Relaxed structures from a DFT study of Be on Ga's site at the perfect screw dislocation in GaP (F-43m)

They can include metastable forms and reference structures, such as a clean host or a free molecule. Learned potentials proposed many of the starting structures, and made any amorphous part.

The defect in the dipole's cell (BeGa287P288, charge -1), relaxed in r2SCAN:
576
Lattice="20.4179 -18.8984 1.9269 19.8643 18.8984 -1.9277 0 0 15.4207" pbc="T T T"
Ga 28.941 9.835 -0.924
Ga 26.705 6.732 -0.687
P 13.302 8.992 -0.721
P 26.703 9.09 -0.701
Ga 13.302 6.633 -0.643
Ga 15.53 9.788 -0.58
P 15.529 12.146 -0.561
Ga 24.449 13.034 -0.567
P 17.795 5.888 -0.472
P 24.481 5.941 -0.504
P 20.005 9.057 -0.503
Ga 22.231 9.864 -0.533
P 22.222 12.227 -0.487
Ga 17.749 12.955 -0.468
Ga 20.017 6.696 -0.448
P 22.289 2.771 -0.266
Ga 17.828 3.531 -0.32
Ga 24.505 3.58 -0.348
P 17.731 15.313 -0.334
Ga 19.94 16.135 -0.296
Ga 15.796 0.367 -0.024
Ga 22.377 0.415 0.008
Ga 39.179 0.382 -0.002
P 19.871 18.489 -0.037
P 13.644 -0.485 0.057
P 26.858 -0.363 0.123
Ga 5.564 0.459 0.097
Ga 29.055 0.463 0.154
P 24.711 -3.511 0.386
Ga 13.578 -2.843 0.378
P 5.474 2.806 0.371
Ga 34.589 3.448 0.413
Ga 26.947 -2.723 0.498
P 32.38 2.601 0.589
Ga 7.698 3.558 0.611
Ga 11.348 -6.055 0.75
P 11.395 -3.736 0.669
P 7.698 5.929 0.713
P 29.216 -6.69 0.801
Ga 30.069 6.675 0.885
P 9.932 9.044 0.946
Ga 9.929 6.679 1.029
P 30.076 9.042 0.954
P 9.086 -6.701 1.079
Ga 31.46 -5.972 1.087
P 31.468 -3.625 1.092
P 27.83 5.959 1.213
Ga 12.169 9.803 1.161
P 12.239 2.681 1.302
Ga 27.831 3.612 1.35
P 14.436 5.862 1.329
Ga 25.587 9.882 1.259
P 25.589 12.25 1.316
Ga 14.396 12.938 1.347
Ga 16.663 6.66 1.431
Ga 23.364 6.725 1.426
P 16.654 9.02 1.368
P 23.357 9.088 1.381
Ga 18.878 9.824 1.423
P 4.555 -3.499 1.518
Ga 33.682 -2.832 1.452
Ga 6.768 -2.662 1.453
P 10.306 -0.552 1.509
Ga 14.454 3.499 1.481
P 21.141 5.916 1.49
P 18.868 12.184 1.458
Ga 21.089 12.993 1.462
P 18.953 2.739 1.644
P 25.621 2.79 1.585
Ga 21.169 3.554 1.64
P 21.058 15.351 1.606
P 33.619 -0.49 1.762
Ga 35.821 0.331 1.886
Ga 2.196 0.419 1.923
Ga 12.444 0.356 1.855
Ga 19.04 0.385 1.928
P 16.831 -0.435 1.966
P 23.491 -0.376 1.979
P 6.689 -0.323 2.005
Ga 25.699 0.438 1.991
P 19.227 -16.161 2.198
Ga 21.437 -15.34 2.216
P 21.353 -3.544 2.22
Ga 16.89 -2.794 2.202
P 14.675 -3.608 2.324
Ga 23.577 -2.73 2.27
P 35.731 2.681 2.289
Ga 4.359 3.588 2.311
P 21.412 -12.98 2.353
Ga 16.93 -12.259 2.399
Ga 23.633 -12.175 2.425
Ga 19.153 -9.08 2.403
P 19.149 -6.717 2.357
Ga 21.373 -5.904 2.363
P 14.706 -13.074 2.497
P 16.929 -9.892 2.451
P 23.629 -9.813 2.455
P 25.852 -6.648 2.509
Ga 14.681 -5.969 2.451
P 28.075 -3.508 2.508
Ga 10.198 -2.801 2.505
P 30.23 -0.313 2.509
Ga 25.853 -9.005 2.581
P 8.826 2.888 2.625
Ga 12.453 -9.118 2.661
P 12.459 -6.759 2.674
Ga 28.088 -5.868 2.672
Ga 31.149 3.472 2.667
P 31.193 5.848 2.74
Ga 30.278 -2.662 2.854
Ga 8.746 0.567 2.899
Ga 28.946 9.848 2.932
P 11.077 5.877 3.023
P 32.586 -6.738 3.055
Ga 7.962 -5.864 3.066
Ga 11.078 3.504 3.125
P 13.294 9.029 3.132
P 7.988 -3.486 3.222
P 28.923 2.756 3.229
Ga 13.304 6.661 3.213
Ga 26.711 6.726 3.179
P 26.709 9.091 3.156
P 24.482 5.945 3.35
Ga 15.526 9.807 3.275
Ga 22.23 9.857 3.321
P 15.514 12.167 3.294
Ga 24.448 13.025 3.281
P 34.798 -3.608 3.39
P 17.79 5.876 3.382
Ga 20.014 6.687 3.406
P 20.005 9.049 3.35
P 22.223 12.218 3.365
Ga 17.738 12.965 3.389
Ga 37.01 -2.799 3.528
Ga 3.406 -2.725 3.502
Be 28.705 0.657 3.506
P 15.593 2.702 3.467
Ga 17.816 3.515 3.535
Ga 24.503 3.585 3.503
P 17.71 15.323 3.521
P 22.289 2.77 3.589
Ga 19.923 16.139 3.562
Ga 32.314 0.356 3.654
P 3.268 -0.378 3.831
P 36.957 -0.446 3.782
Ga 15.637 0.356 3.834
Ga 39.156 0.378 3.842
P 19.845 18.493 3.827
P 13.389 -0.459 3.929
P 20.167 -0.41 3.873
Ga 5.448 0.428 3.918
Ga 22.366 0.414 3.865
P 26.881 -0.301 3.959
P 22.563 -16.124 4.122
P 18.013 -3.586 4.141
Ga 20.228 -2.766 4.119
Ga 18.08 -15.391 4.158
Ga 13.527 -2.811 4.231
P 5.487 2.8 4.228
P 18.06 -13.027 4.305
Ga 20.282 -12.211 4.289
P 20.279 -9.848 4.332
P 22.502 -6.673 4.314
Ga 18.028 -5.947 4.279
P 24.722 -3.493 4.25
Ga 26.953 -2.655 4.35
Ga 34.547 3.452 4.272
P 24.759 -12.951 4.359
Ga 15.804 -9.122 4.395
Ga 22.505 -9.036 4.368
P 15.807 -6.758 4.363
Ga 24.731 -5.856 4.401
Ga 13.57 -12.294 4.468
Ga 26.983 -12.157 4.529
P 13.581 -9.929 4.538
P 26.985 -9.798 4.532
P 11.28 -3.511 4.503
P 32.32 2.648 4.463
Ga 7.69 3.678 4.506
Ga 11.299 -5.908 4.598
P 7.684 6.01 4.58
Ga 29.221 -9.031 4.745
P 29.217 -6.668 4.654
Ga 30.062 6.662 4.739
P 30.074 9.033 4.804
P 9.935 9.068 4.797
P 9.079 -6.679 4.94
Ga 31.441 -5.869 4.906
P 31.415 -3.508 4.887
Ga 9.936 6.702 4.879
Ga 12.159 9.86 5.009
P 27.831 5.926 5.077
Ga 25.579 9.884 5.109
P 12.229 2.632 5.186
Ga 27.834 3.555 5.213
P 14.433 5.843 5.177
P 16.654 9.016 5.215
P 23.354 9.083 5.236
P 25.575 12.244 5.172
Ga 14.379 12.971 5.2
Ga 33.641 -2.779 5.287
Ga 6.787 -2.699 5.28
Ga 14.45 3.473 5.343
P 21.139 5.914 5.344
Ga 16.66 6.653 5.283
Ga 23.361 6.721 5.282
Ga 18.88 9.823 5.274
P 18.872 12.185 5.305
Ga 21.095 12.996 5.312
P 4.563 -3.514 5.365
P 25.604 2.803 5.446
P 21.07 15.357 5.449
Ga 8.721 0.524 5.517
P 18.952 2.737 5.495
Ga 21.168 3.554 5.493
P 33.571 -0.438 5.563
Ga 35.781 0.342 5.71
Ga 19.028 0.382 5.748
P 6.582 -0.372 5.791
P 16.828 -0.444 5.76
P 23.469 -0.373 5.831
Ga 2.187 0.418 5.807
Ga 25.674 0.454 5.787
Ga 12.359 0.32 5.925
Ga 16.882 -2.799 6.041
P 19.218 -16.165 6.05
Ga 21.431 -15.347 6.067
P 14.669 -3.616 6.146
P 21.348 -3.546 6.081
Ga 23.568 -2.725 6.123
P 35.72 2.689 6.134
Ga 4.354 3.586 6.15
P 21.413 -12.985 6.206
P 19.146 -6.719 6.217
Ga 21.37 -5.906 6.221
Ga 16.919 -12.26 6.255
Ga 23.635 -12.174 6.28
P 16.924 -9.893 6.31
P 23.632 -9.813 6.309
Ga 19.149 -9.082 6.26
Ga 14.679 -5.977 6.29
P 14.694 -13.071 6.358
Ga 25.861 -9.012 6.432
P 25.86 -6.649 6.364
P 28.107 -3.479 6.368
P 8.822 2.765 6.413
Ga 12.448 -9.123 6.481
P 12.451 -6.76 6.469
Ga 28.091 -5.84 6.524
Ga 31.138 3.479 6.548
Ga 10.199 -2.895 6.572
P 30.384 -0.375 6.612
P 31.193 5.859 6.605
Ga 30.34 -2.673 6.809
Ga 28.942 9.835 6.785
P 32.557 -6.663 6.902
Ga 7.944 -5.877 6.933
P 10.295 -0.569 6.915
P 11.064 5.875 6.868
Ga 11.041 3.507 6.951
Ga 13.301 6.649 7.05
Ga 26.7 6.745 7.013
P 13.297 9.013 6.954
P 26.701 9.1 7.004
P 7.95 -3.513 7.107
P 28.929 2.759 7.135
Ga 15.525 9.804 7.118
P 15.519 12.165 7.127
Ga 24.452 13.031 7.141
P 34.766 -3.57 7.237
P 17.799 5.886 7.237
P 24.479 5.945 7.207
P 20.009 9.054 7.205
Ga 22.234 9.862 7.176
P 22.225 12.225 7.221
Ga 17.743 12.964 7.232
Ga 3.421 -2.719 7.348
P 15.621 2.707 7.328
Ga 20.022 6.693 7.262
Ga 36.986 -2.785 7.383
P 22.282 2.773 7.447
Ga 17.833 3.528 7.391
Ga 24.499 3.584 7.37
P 17.721 15.323 7.355
Ga 19.934 16.137 7.403
P 36.898 -0.432 7.636
Ga 32.385 0.3 7.572
P 19.855 18.493 7.644
P 3.35 -0.369 7.686
P 20.12 -0.406 7.727
Ga 15.802 0.364 7.686
Ga 22.325 0.416 7.707
Ga 39.11 0.381 7.695
P 13.649 -0.486 7.767
P 26.721 -0.361 7.779
Ga 5.565 0.459 7.805
P 22.556 -16.123 7.978
Ga 18.069 -15.389 8.007
P 17.994 -3.578 7.995
Ga 20.211 -2.762 7.971
Ga 20.281 -12.215 8.14
Ga 18.018 -5.94 8.133
P 24.701 -3.519 8.106
Ga 13.58 -2.844 8.087
Ga 28.888 0.486 8.11
P 5.474 2.805 8.079
Ga 34.564 3.469 8.122
P 18.059 -13.026 8.155
P 24.759 -12.951 8.216
P 20.278 -9.853 8.185
Ga 22.503 -9.043 8.222
P 15.795 -6.746 8.219
P 22.497 -6.683 8.169
Ga 26.924 -2.689 8.19
Ga 13.563 -12.268 8.326
Ga 15.797 -9.111 8.251
Ga 24.723 -5.874 8.254
P 32.357 2.641 8.309
Ga 7.699 3.557 8.319
Ga 26.979 -12.142 8.412
P 13.566 -9.894 8.393
P 26.984 -9.787 8.4
P 11.396 -3.736 8.378
P 7.699 5.927 8.421
P 29.222 -6.662 8.512
Ga 11.349 -6.056 8.459
Ga 29.224 -9.029 8.604
Ga 30.074 6.684 8.596
Ga 9.93 6.676 8.736
P 9.936 9.041 8.65
P 30.08 9.05 8.666
P 9.088 -6.701 8.789
Ga 31.44 -5.865 8.816
Ga 12.178 9.788 8.849
P 31.419 -3.484 8.863
P 27.82 6.015 8.925
P 12.241 2.68 9.009
Ga 27.834 3.683 9.027
P 14.437 5.862 9.024
Ga 25.59 9.882 8.971
P 25.59 12.25 9.027
Ga 16.663 6.661 9.134
Ga 23.368 6.727 9.14
P 16.653 9.022 9.065
P 23.359 9.089 9.094
Ga 18.878 9.826 9.127
Ga 14.404 12.935 9.05
P 4.557 -3.502 9.225
Ga 33.657 -2.794 9.186
Ga 6.769 -2.665 9.161
P 10.309 -0.553 9.22
Ga 14.456 3.499 9.184
P 21.144 5.917 9.204
P 18.867 12.186 9.157
Ga 21.089 12.994 9.167
P 25.632 2.798 9.296
P 21.058 15.353 9.305
P 18.956 2.74 9.36
Ga 21.173 3.555 9.358
P 33.554 -0.444 9.502
Ga 2.186 0.418 9.619
Ga 12.448 0.355 9.565
Ga 19.041 0.387 9.649
Ga 25.593 0.425 9.64
Ga 35.78 0.359 9.606
P 16.832 -0.434 9.683
P 23.41 -0.381 9.683
P 6.691 -0.325 9.711
P 19.21 -16.162 9.901
Ga 21.426 -15.344 9.921
P 21.337 -3.549 9.93
Ga 16.89 -2.792 9.914
P 14.676 -3.606 10.034
Ga 23.554 -2.73 9.974
P 35.73 2.707 9.993
Ga 4.355 3.584 10.017
P 21.408 -12.982 10.06
Ga 16.928 -12.254 10.106
Ga 23.631 -12.175 10.134
Ga 19.152 -9.081 10.111
P 19.144 -6.718 10.067
Ga 21.367 -5.908 10.072
P 14.704 -13.057 10.205
P 16.928 -9.888 10.16
P 23.632 -9.812 10.165
P 25.864 -6.639 10.223
Ga 14.683 -5.966 10.161
P 28.124 -3.475 10.236
Ga 10.2 -2.802 10.215
Ga 25.858 -9 10.292
P 8.825 2.884 10.334
Ga 12.455 -9.113 10.37
P 12.46 -6.755 10.384
Ga 28.104 -5.85 10.387
Ga 31.225 3.507 10.354
P 31.218 5.876 10.456
Ga 8.747 0.564 10.608
Ga 28.859 0.593 10.632
Ga 28.949 9.853 10.645
P 32.602 -6.758 10.733
P 11.077 5.87 10.73
Ga 7.964 -5.864 10.777
Ga 11.078 3.499 10.833
P 13.302 9.005 10.826
P 7.988 -3.486 10.932
Ga 30.358 -2.793 10.868
P 28.976 2.911 10.919
Ga 13.309 6.645 10.914
Ga 26.713 6.74 10.902
P 26.71 9.102 10.877
Ga 15.53 9.795 10.978
Ga 22.228 9.859 11.032
P 15.527 12.154 10.992
Ga 24.447 13.024 10.992
P 34.823 -3.607 11.085
P 17.787 5.879 11.091
P 24.488 5.948 11.067
Ga 20.012 6.69 11.116
P 20.002 9.052 11.059
P 22.22 12.221 11.074
Ga 17.748 12.961 11.093
Ga 37.032 -2.793 11.23
Ga 3.408 -2.727 11.206
P 15.591 2.706 11.177
Ga 17.815 3.517 11.246
Ga 24.521 3.585 11.209
P 17.729 15.321 11.222
P 22.303 2.775 11.309
Ga 19.939 16.14 11.267
P 3.264 -0.379 11.528
P 36.987 -0.435 11.465
Ga 15.639 0.359 11.548
Ga 39.182 0.385 11.535
P 19.865 18.495 11.526
P 13.39 -0.457 11.641
P 20.173 -0.404 11.601
P 26.835 -0.316 11.564
Ga 5.446 0.425 11.621
Ga 22.374 0.421 11.601
Ga 32.613 0.358 11.563
P 22.559 -16.126 11.825
Ga 20.227 -2.761 11.832
Ga 18.083 -15.383 11.864
P 18.013 -3.58 11.854
Ga 13.529 -2.809 11.942
P 30.478 -0.56 11.905
P 5.484 2.796 11.935
P 18.063 -13.019 12.012
Ga 20.285 -12.209 11.997
P 20.279 -9.846 12.04
P 22.499 -6.674 12.022
Ga 18.031 -5.94 11.99
P 24.704 -3.5 11.954
Ga 26.924 -2.665 12.027
Ga 34.603 3.489 11.989
P 24.754 -12.956 12.067
Ga 15.813 -9.11 12.105
Ga 22.505 -9.037 12.077
P 15.811 -6.749 12.073
Ga 24.727 -5.863 12.108
Ga 13.588 -12.269 12.179
Ga 26.98 -12.168 12.238
P 13.59 -9.909 12.249
P 26.981 -9.811 12.241
P 11.281 -3.51 12.215
P 32.392 2.677 12.169
Ga 7.687 3.67 12.215
Ga 11.301 -5.906 12.309
P 7.68 5.999 12.29
P 29.229 -6.701 12.368
Ga 30.077 6.671 12.448
Ga 29.219 -9.06 12.455
P 9.938 9.043 12.51
P 30.079 9.039 12.518
Ga 9.933 6.683 12.59
P 9.081 -6.675 12.652
Ga 31.498 -6.064 12.659
P 31.555 -3.749 12.69
Ga 12.184 9.769 12.734
P 27.847 5.93 12.798
Ga 25.578 9.885 12.827
P 12.226 2.632 12.897
Ga 27.87 3.556 12.924
P 14.429 5.843 12.89
P 16.652 9.014 12.926
P 23.352 9.085 12.948
P 25.573 12.245 12.887
Ga 14.411 12.917 12.918
Ga 33.733 -2.848 13.03
Ga 6.785 -2.699 12.991
Ga 16.658 6.651 12.994
Ga 23.36 6.722 12.994
Ga 18.878 9.823 12.985
P 18.872 12.185 13.017
Ga 21.095 12.997 13.023
P 4.56 -3.514 13.075
Ga 14.447 3.474 13.054
P 21.137 5.918 13.056
Ga 8.716 0.522 13.227
P 18.953 2.741 13.208
P 25.643 2.805 13.16
Ga 21.169 3.557 13.205
P 21.07 15.358 13.164
P 33.819 -0.492 13.35
P 6.576 -0.373 13.5
P 16.833 -0.438 13.478
Ga 2.201 0.419 13.511
Ga 19.035 0.385 13.472
Ga 35.962 0.358 13.457
Ga 25.775 0.462 13.493
P 23.542 -0.363 13.554
Ga 12.356 0.32 13.635
P 19.227 -16.16 13.754
Ga 21.438 -15.345 13.774
P 21.354 -3.537 13.791
Ga 16.884 -2.794 13.755
Ga 23.575 -2.719 13.835
P 35.766 2.696 13.846
P 21.414 -12.984 13.915
P 19.152 -6.71 13.927
Ga 21.376 -5.898 13.93
P 14.671 -3.612 13.859
Ga 4.355 3.583 13.859
Ga 16.94 -12.243 13.966
Ga 23.635 -12.177 13.99
P 16.935 -9.879 14.021
P 23.629 -9.817 14.019
Ga 19.158 -9.072 13.97
Ga 14.682 -5.972 14.002
P 14.717 -13.044 14.071
Ga 25.858 -9.025 14.142
P 25.853 -6.664 14.07
P 28.091 -3.519 14.064
P 8.819 2.762 14.125
Ga 12.453 -9.116 14.194
P 12.453 -6.754 14.181
Ga 28.087 -5.884 14.23
P 30.55 -0.642 14.173
Ga 31.225 3.497 14.24
Ga 10.197 -2.895 14.283
P 31.211 5.867 14.315
Ga 30.371 -2.962 14.51
P 32.609 -6.786 14.639
Ga 7.942 -5.875 14.645
P 10.292 -0.569 14.625
P 11.062 5.868 14.584
Ga 11.038 3.502 14.664
P 7.947 -3.511 14.819
P 29.015 2.754 14.85
P 34.83 -3.628 14.967
P 15.617 2.71 15.04
Ga 37.034 -2.802 15.1
Ga 3.421 -2.717 15.061
Ga 32.574 0.289 15.224
P 3.349 -0.367 15.4
P 20.155 -0.401 15.441
P 36.998 -0.449 15.375
P 22.558 -16.123 15.688
Ga 18.105 -15.375 15.721
P 18.002 -3.573 15.706
Ga 20.221 -2.758 15.685
Ga 18.024 -5.936 15.845
P 18.072 -13.016 15.868
P 24.757 -12.955 15.927
Ga 20.291 -12.207 15.852
P 20.283 -9.846 15.896
Ga 22.508 -9.038 15.933
P 15.799 -6.741 15.93
P 22.501 -6.677 15.878
Ga 13.582 -12.26 16.04
Ga 15.804 -9.106 15.963
Ga 24.728 -5.872 15.961
Ga 26.976 -12.151 16.122
P 13.572 -9.889 16.105
P 26.978 -9.798 16.111
Ga 29.219 -9.052 16.313
